Relaxed surfaces of Sr4In (P21/c)

Miller indices refer to the conventional cell with roughly a = 14.5 Å, b = 7.4 Å, c = 9.1 Å, beta = 100.0°. A slab's termination, or an adsorbate's site, needn't be the most stable one. Unless it was free, the lattice is the bulk crystal's, which may come from another functional.

A (100) slab with N added as an adsorbate (4 In, 1 N and 16 Sr atoms, net moment 0.7 μB), relaxed in RPBE with the first 12 atoms held:
21
Lattice="7.5852 0 0 0 9.1911 0 0 0 27.7296" pbc="T T F"
Sr 2.416 1.773 6.589
Sr 1.377 6.369 6.589
Sr 6.201 0.228 7.759
Sr 5.177 4.823 7.759
In 4.164 2.208 9.807
In 7.214 6.803 9.807
Sr 0.945 3.601 9.916
Sr 2.848 8.196 9.916
Sr 6.405 0.31 11.909
Sr 4.972 4.905 11.909
Sr 2.613 1.695 13.32
Sr 1.18 6.291 13.32
In 3.418 4.48 15.209
Sr 4.946 7.54 15.408
In 0.622 8.973 15.477
Sr 6.481 2.833 15.742
Sr 3.058 1.8 17.421
Sr 1.5 6.356 17.441
N 5.367 2.366 17.914
Sr 6.524 0.521 18.738
Sr 5.245 4.538 18.808

A (100) slab with N added as an adsorbate (4 In, 1 N and 16 Sr atoms, net moment 0.5 μB), relaxed in RPBE with the first 12 atoms held:
21
Lattice="7.5852 0 0 0 9.1911 0 0 0 27.7296" pbc="T T F"
Sr 2.416 1.773 6.589
Sr 1.377 6.369 6.589
Sr 6.201 0.228 7.759
Sr 5.177 4.823 7.759
In 4.164 2.208 9.807
In 7.214 6.803 9.807
Sr 0.945 3.601 9.916
Sr 2.848 8.196 9.916
Sr 6.405 0.31 11.909
Sr 4.972 4.905 11.909
Sr 2.613 1.695 13.32
Sr 1.18 6.291 13.32
Sr 6.629 2.914 15.221
In 3.527 4.431 15.244
Sr 4.793 7.719 15.396
In 0.525 9.015 15.473
Sr 2.428 2.07 17.416
Sr 2.172 6.853 17.736
N 4.52 7.443 17.838
Sr 5.526 5.346 18.296
Sr 5.964 9.154 18.589

A (100) slab with N added as an adsorbate (4 In, 1 N and 16 Sr atoms, net moment 0.5 μB), relaxed in RPBE with the first 12 atoms held:
21
Lattice="7.5852 0 0 0 9.1911 0 0 0 27.7296" pbc="T T F"
Sr 2.416 1.773 6.589
Sr 1.377 6.369 6.589
Sr 6.201 0.228 7.759
Sr 5.177 4.823 7.759
In 4.164 2.208 9.807
In 7.214 6.803 9.807
Sr 0.945 3.601 9.916
Sr 2.848 8.196 9.916
Sr 6.405 0.31 11.909
Sr 4.972 4.905 11.909
Sr 2.613 1.695 13.32
Sr 1.18 6.291 13.32
Sr 4.659 7.644 15.279
In 0.327 9.017 15.305
Sr 6.796 3.109 15.439
In 3.422 4.228 15.54
Sr 2.776 1.151 17.409
Sr 1.76 6.754 17.475
N 4.082 7.981 17.72
Sr 6.074 0.052 18.447
Sr 5.064 5.745 18.406

A (100) slab (4 In and 16 Sr atoms, net moment 0.6 μB), relaxed in RPBE with the first 12 atoms held:
20
Lattice="7.5852 0 0 0 9.1911 0 0 0 27.7296" pbc="T T F"
Sr 2.416 1.773 6.589
Sr 1.377 6.369 6.589
Sr 6.201 0.228 7.759
Sr 5.177 4.823 7.759
In 4.164 2.208 9.807
In 7.214 6.803 9.807
Sr 0.945 3.601 9.916
Sr 2.848 8.196 9.916
Sr 6.405 0.31 11.909
Sr 4.972 4.905 11.909
Sr 2.613 1.695 13.32
Sr 1.18 6.291 13.32
Sr 6.632 3 15.323
Sr 4.739 7.597 15.323
In 3.413 4.395 15.425
In 0.373 8.989 15.42
Sr 2.417 1.766 17.467
Sr 1.362 6.361 17.465
Sr 6.217 0.243 18.641
Sr 5.143 4.842 18.645
